Relaxed point defects in CuIn3Sb2Te2 (P-4m2)

Each is one defect in a periodic cell, named by the atoms that it adds and removes. Nearby atoms may have rearranged, and its site needn't be the most stable one. Unless it was free, the lattice is the bulk crystal's, which may come from another functional.

In in place of one Sb atom (Cu6In19Sb11Te12, charge -1, atomic moments summing to 0.6 μB), relaxed in r2SCAN:
48
Lattice="-9.0853 4.5427 0 -9.0853 -9.0853 0 4.5427 0 12.7095" pbc="T T T"
Cu -9.063 -4.545 0.027
Cu -9.056 -0.029 0.023
Cu -9.074 4.508 0.006
Te -15.856 -4.593 1.242
Te -11.372 -4.474 1.25
Te -6.78 -4.545 1.278
Te -11.337 0.022 1.3
Te -6.787 -0.021 1.301
Te -2.257 0.013 1.298
In -6.943 -6.871 3.004
In -11.278 -6.723 3.014
In -6.815 -2.302 3.025
In -11.359 -2.248 3.039
In -2.263 -2.248 3.034
In -6.828 2.262 3.02
Sb -13.668 -2.274 4.642
Sb -4.529 2.274 4.646
In -9.094 -6.826 4.705
Sb -9.085 -2.269 4.691
Sb -4.545 -2.274 4.69
Sb -9.084 2.264 4.701
In -9.175 -4.594 6.331
In -13.633 -4.541 6.338
In 0.049 0.061 6.336
In -4.576 -4.57 6.351
In -9.089 -0.003 6.369
In -4.525 0.018 6.353
Sb -6.868 -4.539 8.005
Sb -2.298 -4.526 8.027
Sb -6.805 -0.007 8.028
Sb -2.242 -0.009 8.014
Sb 2.289 -0.047 8.043
Sb -11.392 -4.492 8.059
In -6.797 -6.824 9.657
In -6.808 -2.283 9.693
In -11.402 -2.236 9.722
In -2.282 -2.247 9.699
In -6.77 2.257 9.717
In -2.27 2.276 9.662
Te -9.07 -6.844 11.376
Te -4.574 -6.821 11.449
Te -9.098 -2.26 11.396
Te -4.546 -2.287 11.421
Te 0.014 -2.277 11.399
Te -4.508 2.23 11.428
Cu -9.07 -4.557 12.637
Cu -9.05 0.006 12.708
Cu 0.026 -0.01 12.708

In in place of one Cu atom (Cu5In19Sb12Te12, charge +2), loosely relaxed in r2SCAN:
48
Lattice="-9.0853 4.5427 0 -9.0853 -9.0853 0 4.5427 0 12.7095" pbc="T T T"
Cu -13.622 -0.014 0.002
In -0.001 -0.004 0.037
Cu -9.056 -4.498 0.063
Cu -9.086 -0.052 0.078
Te -11.339 -4.528 1.28
Te -6.791 -4.53 1.288
Te -11.37 0.005 1.285
Te -6.808 -0.003 1.285
Te -15.716 -4.54 1.411
Te -2.452 0.007 1.42
In -11.347 -2.26 3.01
In -6.823 -2.273 3.019
In -11.36 -6.704 3.088
In -6.801 -6.706 3.092
In -2.299 -2.371 3.101
In -6.822 2.177 3.084
Sb -9.084 -6.819 4.693
Sb -13.601 -2.264 4.684
Sb -9.091 -2.271 4.661
Sb -4.583 -2.276 4.705
Sb -9.097 2.27 4.695
Sb -4.552 2.27 4.708
In -13.643 -4.532 6.349
In -9.081 -4.531 6.34
In -9.084 -0.018 6.35
In -4.541 -4.554 6.369
In -4.533 -0.005 6.371
In -0.013 -0.005 6.36
Sb -11.362 -4.536 7.991
Sb -6.825 -4.516 8.012
Sb -2.268 -4.518 8.014
Sb -6.818 -0.016 8.009
Sb -2.272 -0.02 8.026
Sb 2.262 0.006 8.004
In -6.896 -6.801 9.617
In -11.251 -2.265 9.616
In -6.923 2.268 9.621
In -2.196 2.278 9.617
In -6.804 -2.264 9.7
In -2.288 -2.274 9.708
Te -4.537 -6.67 11.286
Te -4.554 2.117 11.293
Te -9.088 -6.824 11.404
Te -9.077 -2.273 11.411
Te -4.551 -2.273 11.426
Te -0.018 -2.3 11.413
Cu -9.006 -4.547 12.64
Cu -0.062 -0.019 12.627

Te in place of one Sb atom (Cu12In36Sb23Te25, charge +1), relaxed in r2SCAN:
96
Lattice="-9.0853 0 12.7095 -4.5427 9.0853 -12.7095 -4.5427 -9.0853 -12.7095" pbc="T T T"
In -9.09 -0.096 -18.992
Sb -6.818 -4.544 -17.397
Sb -11.384 0.007 -17.38
Sb -6.795 0.01 -17.383
Sb -6.795 4.533 -17.383
In -11.359 -2.282 -15.726
In -6.818 -2.28 -15.733
In -11.356 2.271 -15.709
In -6.815 2.272 -15.709
Te -13.633 -2.269 -14.008
Te -9.084 -2.269 -14.012
Te -13.635 2.273 -14.006
Te -9.086 2.272 -14
Cu -9.076 -4.541 -12.719
Cu -13.622 0.001 -12.712
Cu -9.08 -0.001 -12.712
Cu -4.542 0 -12.705
Cu -9.08 4.545 -12.712
Cu -4.543 4.541 -12.705
Te -11.348 -4.543 -11.417
Te -6.803 -4.532 -11.418
Te -15.907 -0.013 -11.42
Te -11.355 -0.001 -11.415
Te -6.814 0 -11.411
Te -11.355 4.543 -11.415
Te -6.814 4.54 -11.41
In -6.917 -6.815 -9.754
In -15.802 2.271 -9.755
In -15.886 -2.286 -9.691
In -11.358 -2.273 -9.7
In -6.833 -2.26 -9.689
In -11.353 2.272 -9.7
In -6.819 2.271 -9.688
In -6.833 6.802 -9.689
Sb -9.1 -6.815 -8.005
Te -4.544 -6.816 -8.032
Sb -13.623 -2.282 -8.029
Sb -9.095 -2.264 -8.026
Sb -4.545 -2.267 -8.046
Sb -13.618 2.271 -8.005
Sb -9.09 2.271 -8.027
Sb -4.545 2.27 -8.027
Sb -9.095 6.805 -8.026
Sb -4.545 6.807 -8.047
In -13.633 -4.55 -6.356
In -9.101 -4.526 -6.357
In -13.619 -0.019 -6.358
In -9.088 0.005 -6.354
In -9.088 4.536 -6.354
In -13.618 4.561 -6.358
In -9.102 9.067 -6.356
In -4.546 -4.452 -6.285
In -4.549 0.001 -6.349
In -4.549 4.537 -6.35
Sb -6.84 -4.55 -4.672
Sb -11.366 -4.542 -4.682
Sb -11.357 0.004 -4.68
Sb -6.82 0.002 -4.682
Sb -2.276 0.001 -4.687
Sb -11.356 4.542 -4.68
Sb -6.82 4.541 -4.682
In -11.357 -6.813 -3.025
In -11.357 -2.269 -3.025
In -6.815 -2.262 -3.018
In -2.275 -2.262 -3.023
In -11.357 2.273 -3.017
In -6.82 2.272 -3.017
In -2.277 2.272 -3.025
In -11.357 6.814 -3.024
Te -13.631 -6.814 -1.308
Te -13.63 -2.265 -1.304
Te -9.089 -2.271 -1.299
Te -4.541 -2.273 -1.303
Te -13.627 2.271 -1.291
Te -9.088 2.273 -1.297
Te -4.544 2.272 -1.304
Te -13.63 6.807 -1.303
Cu -13.627 -4.54 -0.017
Cu -9.079 -4.54 -0.002
Cu -9.075 0.001 -0.003
Cu -4.534 0 -0.009
Cu -9.076 4.544 -0.001
Te -11.365 -4.531 1.289
Te -11.352 0.001 1.293
Te -6.805 0 1.292
Te -2.26 -0.013 1.29
Te -11.353 4.54 1.293
In -11.344 -2.257 3.019
In -6.816 -2.27 3.01
In -11.358 2.271 3.018
In -6.821 2.271 3.008
Sb -9.08 -2.262 4.681
Sb -9.085 2.27 4.679
In -9.091 0.005 6.354
Sb -6.823 0 8.028
Cu -9.084 -0.004 12.693

One Cu vacancy (Cu11In36Sb24Te24, charge -1), relaxed in r2SCAN:
95
Lattice="-9.0853 0 12.7095 -4.5427 9.0853 -12.7095 -4.5427 -9.0853 -12.7095" pbc="T T T"
In -9.082 0 -19.087
Sb -6.818 -4.548 -17.399
Sb -11.347 0.002 -17.399
Sb -6.816 0 -17.402
Sb -6.818 4.548 -17.399
In -11.361 -2.266 -15.734
In -6.805 -2.274 -15.743
In -11.361 2.271 -15.735
In -6.805 2.274 -15.743
Te -13.625 -2.266 -14.01
Te -9.079 -2.27 -14.02
Te -13.626 2.27 -14.011
Te -9.08 2.273 -14.02
Cu -9.073 -4.542 -12.715
Cu -13.607 0.003 -12.692
Cu -9.071 0.001 -12.718
Cu -4.54 -0.004 -12.704
Cu -9.072 4.547 -12.716
Te -15.886 0.001 -11.451
Te -6.804 -4.55 -11.408
Te -11.346 -4.544 -11.405
Te -11.33 0 -11.408
Te -6.808 -0.001 -11.401
Te -11.346 4.543 -11.406
Te -6.801 4.55 -11.408
In -6.823 -6.866 -9.717
In -11.359 -2.269 -9.685
In -6.808 -2.282 -9.687
In -15.881 -2.22 -9.724
In -15.88 2.22 -9.721
In -11.358 2.27 -9.685
In -6.808 2.284 -9.688
In -6.821 6.869 -9.719
Sb -4.537 -6.819 -8.053
Sb -4.536 6.818 -8.054
Sb -9.074 -6.817 -8.018
Sb -13.631 -2.279 -8.024
Sb -9.083 -2.272 -8.024
Sb -4.535 -2.268 -8.022
Sb -13.629 2.276 -8.023
Sb -9.082 2.27 -8.024
Sb -4.534 2.269 -8.022
Sb -9.073 6.816 -8.02
In -4.539 -4.56 -6.371
In -9.082 -4.544 -6.352
In -13.625 -0.002 -6.36
In -9.079 4.543 -6.355
In -4.538 4.559 -6.372
In -13.621 -4.545 -6.348
In -9.084 -0.001 -6.35
In -4.523 0 -6.341
In -13.62 4.543 -6.347
Sb -11.348 -4.551 -4.679
Sb -6.805 -4.541 -4.686
Sb -11.356 0.001 -4.679
Sb -6.809 0.002 -4.682
Sb -2.263 0 -4.656
Sb -6.805 4.547 -4.686
Sb -11.346 4.554 -4.681
In -11.404 -6.802 -2.984
In -11.354 -2.276 -3.023
In -6.797 -2.271 -3.02
In -2.214 -2.286 -2.994
In -11.354 2.279 -3.024
In -6.797 2.276 -3.022
In -2.214 2.286 -2.993
In -11.402 6.803 -2.984
Te -13.626 -6.823 -1.259
Te -13.625 -2.261 -1.301
Te -9.078 -2.272 -1.304
Te -4.53 -2.261 -1.302
Te -13.625 2.254 -1.302
Te -9.077 2.274 -1.304
Te -4.53 2.268 -1.302
Te -13.625 6.815 -1.261
Cu -13.624 -4.544 -0.026
Cu -9.074 -4.544 0.002
Cu -9.08 0.001 -0.004
Cu -4.535 0.003 0.026
Cu -13.62 4.535 -0.028
Cu -9.073 4.547 0.001
Te -11.355 -4.55 1.3
Te -11.352 -0.002 1.305
Te -6.822 0 1.304
Te -2.255 0.002 1.262
Te -11.353 4.546 1.299
In -11.346 -2.283 3.022
In -6.803 -2.269 3.029
In -11.346 2.282 3.022
In -6.804 2.269 3.029
Sb -9.077 -2.267 4.692
Sb -9.077 2.264 4.693
In -9.076 -0.001 6.38
In -4.552 -0.001 6.368
Sb -6.81 0.001 8.06
